Relaxed surfaces of Cu16PtMg7Si8Se24S8 (Cm)

Miller indices refer to the conventional cell with roughly a = 15.8 Å, b = 15.9 Å, c = 10.6 Å, beta = 89.5°. A slab's termination, or an adsorbate's site, needn't be the most stable one. Unless it was free, the lattice is the bulk crystal's, which may come from another functional.

A (111) slab (32 Cu, 14 Mg, 2 Pt, 16 S, 48 Se and 16 Si atoms), relaxed in r2SCAN with the first 63 atoms held:
128
Lattice="11.2222 0 0 -0.0823 15.4145 0 0 0 28.1121" pbc="T T F"
Cu 9.695 8.744 11.046
Cu 4.09 8.76 11.036
Se 11.077 10.718 11.03
Se 5.457 10.753 11.045
Cu 4.249 0.953 11.082
Se 0.117 6.965 11.11
Se 5.736 6.983 11.095
Si 9.777 12.597 11.118
S 11.028 14.35 11.141
Cu 9.951 0.859 11.15
Se 0.13 2.856 11.197
Se 5.71 2.886 11.2
Mg 9.779 4.896 11.218
Si 4.197 12.667 11.167
Mg 4.144 4.941 11.264
S 5.413 14.452 11.254
Cu 1.195 14.432 12.905
Se 2.688 1.007 12.957
Se 8.329 1.014 12.971
Se 8.505 12.656 13.029
Cu 6.87 14.447 12.991
Si 1.426 2.914 13.084
Si 7.04 2.915 13.075
Cu 7.067 6.609 13.085
Se 2.881 8.539 13.112
Se 8.501 8.553 13.14
Se 2.884 12.667 13.051
S 2.631 4.704 13.213
S 8.275 4.694 13.177
Cu 1.38 6.623 13.163
Mg 1.316 10.599 13.161
Mg 6.93 10.601 13.159
Cu 9.752 4.784 14.915
Se 5.477 6.662 14.899
Se 0.141 2.942 14.982
Se 5.724 2.913 14.969
Cu 4.058 4.687 15.006
Si 4.226 8.577 14.962
Si 9.806 8.614 15.027
Cu 4.217 12.294 15.035
Cu 9.831 12.307 15.029
Mg 4.154 0.85 15.07
Mg 9.795 0.883 15.098
Se 11.121 6.753 15.055
S 5.42 10.37 15.11
S 11.036 10.389 15.123
Se 0.055 14.238 15.056
Se 5.659 14.228 15.068
Se 2.881 8.485 16.821
Cu 1.321 10.313 16.847
Se 8.242 12.361 16.846
Se 8.509 8.602 16.922
Cu 6.868 10.378 16.859
Se 2.638 12.351 16.865
Si 1.363 14.263 16.948
Si 6.973 14.263 16.942
S 2.66 0.642 17.036
S 8.274 0.627 17.039
Cu 7.059 2.538 16.956
Cu 1.523 2.62 16.975
Se 8.498 4.472 16.978
Mg 6.939 6.536 17.031
Se 2.85 4.62 17.086
Se -0.011 14.681 6.554
Se 0.157 10.832 6.845
Se 5.806 10.964 6.882
Se 5.398 14.749 7.164
S 11.175 2.746 7.296
S 5.43 2.906 7.301
Se 0.182 6.81 7.317
Se 5.834 6.888 7.267
Cu 10.393 4.719 7.932
Cu 4.702 4.902 7.855
Mg 10.13 8.978 7.89
Mg 4.575 9.074 7.886
Cu 4.53 12.612 7.862
Cu 10.658 12.774 7.882
Si 10.5 0.864 8.008
Si 4.571 1.165 8.057
Cu 1.242 10.771 8.943
Cu 6.887 2.973 9.027
Cu 1.275 3.183 9.049
Cu 6.838 10.635 8.982
Pt 0.656 14.756 8.962
Se 8.521 1.104 9.142
Se 8.312 4.946 9.106
Se 2.731 5.056 9.145
Si 7.046 6.882 9.173
Si 1.428 6.954 9.189
Se 8.575 12.444 9.187
Mg 6.926 14.413 9.237
Se 2.689 1.17 9.254
S 8.172 8.728 9.338
S 2.56 8.805 9.304
Se 2.751 12.715 9.363
Pt 1.297 6.645 17.172
Se 11.019 2.529 18.749
Se 5.4 2.573 18.749
Se 0.077 14.331 18.838
Se 5.687 14.357 18.835
Si 4.236 4.542 18.947
Si 9.8 4.46 18.885
S 10.988 6.246 18.863
Se -0.012 10.081 18.906
Se 5.554 10.1 18.913
Mg 9.779 12.301 18.942
Cu 3.822 0.58 19.014
Cu 9.433 0.55 19.02
S 5.41 6.374 18.967
Cu 9.688 8.08 18.987
Cu 3.93 8.167 18.977
Mg 4.147 12.348 18.975
Cu 1.805 6.379 19.801
Cu 7.261 6.365 20.159
Si 1.811 10.153 20.189
Si 7.383 10.166 20.193
Mg 1.858 2.309 20.307
Mg 7.441 2.253 20.31
Cu 1.924 13.995 20.346
Cu 7.534 14.005 20.333
Se 8.599 4.512 20.803
Se 3.003 4.564 20.834
S 8.225 11.95 20.844
S 2.624 11.941 20.877
Se 2.626 8.282 21.001
Se 8.308 8.316 20.965
Se 3.098 0.39 21.25
Se 8.723 0.374 21.264

A (11-1) slab (32 Cu, 14 Mg, 2 Pt, 16 S, 48 Se and 16 Si atoms), relaxed in r2SCAN with the first 62 atoms held:
128
Lattice="11.2222 0 0 -0.037 15.5012 0 0 0 28.0767" pbc="T T F"
Se 2.881 0.552 11.012
Se 8.501 0.579 11.027
Cu 4.19 6.269 11.023
S 2.6 12.231 11.035
S 8.214 12.235 11.02
Mg 4.095 10.257 11.136
Cu 4.053 13.968 11.121
Cu 9.658 13.979 11.105
Si 4.226 2.397 11.15
Si 9.806 2.46 11.19
Se 2.881 4.258 11.159
Se 2.629 8.138 11.179
Se 8.269 8.151 11.186
Mg 9.735 10.283 11.171
Se 8.509 4.353 11.281
S 5.42 2.448 12.949
Se 0.071 6.281 12.929
Cu 7 12.049 12.924
S 11.036 2.46 12.968
Cu 1.321 4.185 12.986
Se 5.65 6.282 12.96
Cu 1.464 12.063 13.007
Mg 1.316 0.489 13.072
Mg 6.93 0.488 13.074
Cu 6.868 4.194 13.051
Si 1.367 8.162 13.089
Si 6.98 8.153 13.091
Se 5.42 13.869 13.111
Se 11.04 13.856 13.075
Se 5.665 10.044 13.191
Se 0.081 10.055 13.221
Cu 4.217 2.269 14.865
Cu 9.831 2.263 14.878
S 2.572 8.194 14.884
S 8.216 8.159 14.872
Se 8.438 11.966 14.856
Se 2.638 4.094 15.022
Se 8.242 4.074 15.03
Mg 4.084 6.235 15.016
Mg 9.719 6.191 14.967
Cu 3.998 9.985 14.965
Se 2.79 12.066 15.009
Si 9.741 13.842 14.956
Si 4.16 13.887 15.029
Se 8.505 0.246 15.119
Se 2.884 0.268 15.13
Cu 9.692 9.889 15.056
S 10.991 13.77 16.708
Se 0.055 2.185 16.808
Se 5.659 2.198 16.798
Cu 1.32 8.04 16.797
Cu 7.007 7.963 16.779
S 5.376 13.878 16.816
Cu 1.195 0.026 16.885
Cu 6.87 0.112 16.905
Si 1.363 4.073 16.935
Si 6.973 4.067 16.935
Se 5.417 9.772 16.931
Mg 6.879 11.907 16.92
Se 0.057 5.971 17.028
Se 5.676 5.956 17.045
Se 11.061 9.922 17.03
Se 2.923 4.495 6.5
S 2.627 0.697 6.946
S 8.214 0.781 6.92
Se 2.838 8.092 7.146
Se 8.656 4.548 7.262
Se 2.58 12.147 7.309
Se 8.142 12.167 7.273
Se 8.587 8.126 7.357
Mg 3.766 14.37 7.82
Mg 9.316 14.415 7.761
Cu 9.401 2.329 7.875
Cu 3.253 2.58 7.875
Cu 3.7 10.13 7.894
Cu 9.363 10.254 7.871
Si 3.591 6.124 7.979
Si 9.562 6.332 8.279
Pt 2.04 4.642 8.846
Cu 7.254 0.638 8.917
Cu 1.555 0.741 8.892
Cu 1.432 8.359 9.045
S 5.435 6.349 9.086
Cu 6.913 8.13 9.089
Se 5.696 10.227 9.139
Se 5.397 2.307 9.195
Mg 6.923 4.359 9.169
S 0.25 6.385 9.169
Se 0.085 10.324 9.16
Si 1.382 12.223 9.218
Si 6.974 12.152 9.213
Se 0.143 14.171 9.329
Se 11.203 2.566 9.351
Se 5.779 14.109 9.379
Cu 9.915 6.332 10.797
Pt 1.289 12.064 17.115
S 2.561 4.139 18.714
S 8.184 4.128 18.712
Se 2.888 7.838 18.699
Se 8.511 7.847 18.7
Se 2.66 15.43 18.837
Mg 4.04 2.209 18.865
Mg 9.624 2.168 18.853
Si 4.171 9.729 18.866
Si 9.72 9.791 18.906
Se 2.977 11.683 18.873
Se 8.501 11.754 18.948
Cu 4.497 13.685 18.935
Cu 10.214 13.664 18.854
Se 8.254 15.369 18.872
Cu 4.265 5.743 19.066
Cu 9.884 5.752 19.061
Cu 0.752 11.622 19.73
Si 0.733 15.387 19.989
Si 6.325 15.362 20.035
Cu 6.474 3.933 20.166
Cu 0.838 3.955 20.158
Mg 6.4 7.512 20.181
Mg 0.757 7.601 20.185
Cu 6.519 11.581 20.175
S 5.36 9.71 20.611
S 10.941 9.795 20.621
Se 11.214 1.81 20.842
Se 5.61 1.804 20.867
Se 0.042 13.541 20.986
Se 5.564 13.543 21.059
Se 5.251 5.586 21.207
Se 10.877 5.636 21.2

A (010) slab (32 Cu, 14 Mg, 2 Pt, 16 S, 48 Se and 16 Si atoms), relaxed in r2SCAN with the first 48 atoms held:
128
Lattice="10.6308 0 0 0.1259 15.8541 0 0 0 30.0723" pbc="T T F"
S 9.336 0.18 13.077
Si 8.006 1.881 13.077
Mg 2.821 2.039 13.077
Se 9.303 3.776 13.077
S 4.086 4.17 13.077
Si 2.771 5.886 13.077
Pt 8.271 6.009 13.077
Se 4.18 7.695 13.077
S 9.269 8.096 13.077
Mg 2.861 9.926 13.077
Si 8.057 9.877 13.077
Se 9.496 11.666 13.077
S 4.107 12.069 13.077
Si 2.824 13.805 13.077
Mg 8.191 13.907 13.077
Se 4.215 15.629 13.077
Se 6.64 1.959 14.911
Se 1.365 5.922 14.884
Cu 10.601 7.924 14.878
Se 6.698 9.89 14.915
Se 1.444 13.847 14.902
Cu 10.732 15.851 14.95
Cu 5.372 4.036 14.969
Cu 5.364 11.897 14.955
Cu 10.584 3.943 15.103
Se 1.357 1.966 15.205
Se 6.847 5.928 15.162
Cu 5.402 7.847 15.192
Se 1.411 9.867 15.218
Cu 10.706 11.876 15.169
Se 6.764 13.849 15.228
Cu 5.4 15.842 15.18
Si 2.735 1.916 17.045
Mg 8.097 2.02 17.049
Se 4.119 3.76 17.038
S 9.39 4.137 17.049
Mg 2.787 5.987 17.032
Se 9.488 7.716 17.047
S 4.084 8.098 17.038
Mg 8.16 9.947 17.048
S 9.453 12.064 17.049
Si 8.172 13.806 17.039
S 4.021 0.171 17.06
Si 8.109 5.879 17.059
Si 2.798 9.843 17.052
Se 4.182 11.687 17.06
Mg 2.85 13.914 17.066
Se 9.551 15.643 17.05
Se 1.673 1.894 7.034
Se 6.971 5.849 7.062
Se 1.667 9.77 7.066
Se 6.988 13.765 7.058
Cu 0.202 3.343 7.868
Cu 0.232 11.254 7.926
Cu 5.565 15.251 7.928
Cu 5.57 7.263 8.082
Se 4.284 3.726 8.94
Si 8.126 5.974 8.946
Se 9.689 7.644 8.901
Se 4.327 11.58 8.906
Se 9.688 15.561 8.902
Si 2.719 2.039 8.981
Si 2.76 9.915 8.986
Si 8.114 13.898 8.961
S 3.945 0.212 9.192
S 9.368 4.151 9.161
S 3.986 8.081 9.235
S 9.352 12.076 9.169
Mg 3.13 5.854 9.57
Mg 3.381 13.787 9.641
Mg 8.623 1.905 9.681
Mg 8.666 9.805 9.676
Se 1.399 1.953 10.915
Se 6.943 5.914 10.944
Cu 5.475 7.788 10.939
Se 1.444 9.865 10.919
Se 6.811 13.834 10.899
Cu 0.099 11.845 10.958
Cu 5.454 15.803 10.965
Cu 10.495 0.037 11.091
Cu 10.62 3.889 11.056
Cu 5.295 4.108 11.091
Cu 5.261 11.938 11.089
Cu 10.489 7.981 11.162
Se 6.631 1.98 11.259
Se 1.317 5.934 11.315
Se 6.679 9.905 11.258
Se 1.429 13.864 11.265
Se 1.36 2.005 18.863
Se 6.704 5.929 18.869
Se 1.434 9.911 18.882
Cu 10.517 4.015 19.05
Cu 5.209 7.918 19.034
Cu 10.609 11.901 19.031
Se 6.841 13.825 18.956
Cu 5.367 15.799 19.014
Cu 0.054 0.006 19.13
Se 6.65 1.952 19.209
Cu 5.323 3.944 19.157
Se 1.412 5.919 19.227
Cu 0.083 7.907 19.152
Se 6.686 9.847 19.185
Cu 5.425 11.897 19.151
Se 1.484 13.842 19.224
Mg 3.298 1.885 20.504
Mg 8.684 5.891 20.477
Mg 3.435 9.824 20.461
Pt 8.601 13.942 20.635
S 9.124 0.239 20.731
S 9.328 8.185 20.926
S 3.953 4.164 20.955
S 4.041 12.111 20.966
Si 7.964 9.922 21.129
Se 9.394 11.697 21.061
Si 2.789 13.92 21.127
Si 7.935 2.048 21.154
Se 9.564 3.654 21.224
Si 2.699 5.973 21.17
Se 4.297 7.6 21.235
Se 4.384 15.547 21.224
Cu 10.564 14.968 22.004
Cu 5.445 3.369 22.233
Cu 0.143 7.332 22.221
Cu 5.555 11.319 22.225
Se 6.889 9.725 23.05
Se 1.593 13.861 23.015
Se 6.868 1.876 23.083
Se 1.563 5.828 23.067
